Relaxed point defects in ScTi2N2 (C2/m)

Each is one defect in a periodic cell, named by the atoms that it adds and removes. Nearby atoms may have rearranged, and its site needn't be the most stable one. Unless it was free, the lattice is the bulk crystal's, which may come from another functional.

One N vacancy (N31Sc16Ti32), relaxed in r2SCAN:
79
Lattice="-10.7433 0 0.2603 3.8271 0 -10.074 3.4581 -9.0439 4.9069" pbc="T T T"
N 1.14 -0.001 -10.002
Ti 2.113 -1.426 -8.895
Ti -3.262 -1.437 -8.762
Sc -0.713 -0.005 -8.69
N 0.187 -4.522 -7.487
N -5.178 -4.522 -7.356
N -7.869 -0.002 -7.292
Sc 3.776 -4.522 -6.35
Ti 0.948 -5.958 -6.151
Sc -1.586 -4.522 -6.236
Ti 0.948 -3.086 -6.151
Sc -4.294 -0.001 -6.156
Ti -4.481 -6.019 -6.096
Ti -4.481 -3.025 -6.096
Ti -1.754 -1.454 -6.079
Ti -7.108 -1.435 -5.948
N 4.586 -6.076 -5.091
N 1.914 -7.5 -5.037
N -0.758 -6.076 -4.983
N 1.914 -4.522 -5.037
N -0.758 -2.968 -4.983
N 1.914 -1.544 -5.037
N -3.458 -7.453 -4.907
N -3.458 -1.591 -4.907
N -6.158 -2.968 -4.831
Ti 5.582 -7.59 -3.995
Ti 0.191 -7.609 -3.865
Ti 2.879 -5.958 -3.923
Ti 2.879 -3.086 -3.923
Ti 0.191 -1.435 -3.865
Sc -2.622 -9.042 -3.658
Ti -2.435 -6.019 -3.718
Sc 0.051 -4.522 -3.724
Ti -2.435 -3.025 -3.718
Ti -5.162 -1.454 -3.735
Sc -2.622 -0.001 -3.658
Sc -5.33 -4.522 -3.578
N 3.64 -4.522 -2.587
N 0.953 -9.042 -2.521
N -1.739 -4.522 -2.458
N 0.953 -0.002 -2.521
Sc 4.54 -9.039 -1.384
Sc 1.856 -4.522 -1.316
Ti 1.714 -7.618 -1.179
Sc -3.524 -4.522 -1.205
Ti -3.654 -7.606 -1.051
Ti -0.971 -5.949 -1.113
Ti -0.971 -3.095 -1.113
Ti -3.654 -1.437 -1.051
Sc -6.204 -0.005 -1.123
Ti -6.347 -5.958 -0.978
Ti -6.347 -3.086 -0.978
Ti -9.029 -1.426 -0.919
N 2.687 -9.043 -0.072
N 2.686 -6.073 -0.067
N 0 -7.491 0
N 0 -4.522 0
N 0 -1.552 0
N -2.687 -9.043 0.072
N -5.372 -7.492 0.13
N -2.686 -6.073 0.067
N -5.372 -4.522 0.13
N -2.686 -2.971 0.067
N -5.372 -1.552 0.13
N -8.058 -2.971 0.193
N -8.056 -0.001 0.188
Ti 3.654 -7.606 1.051
Ti 0.971 -5.949 1.113
Ti 0.971 -3.095 1.113
Ti -1.714 -7.618 1.179
Ti -4.396 -5.958 1.239
Ti -4.396 -3.086 1.239
Sc -1.856 -4.522 1.316
Sc -4.54 -9.039 1.384
Sc -7.22 -4.522 1.465
N -0.953 -9.042 2.521
Sc 2.622 -9.042 3.658
Ti -0.191 -7.609 3.865
Ti -5.582 -7.59 3.995
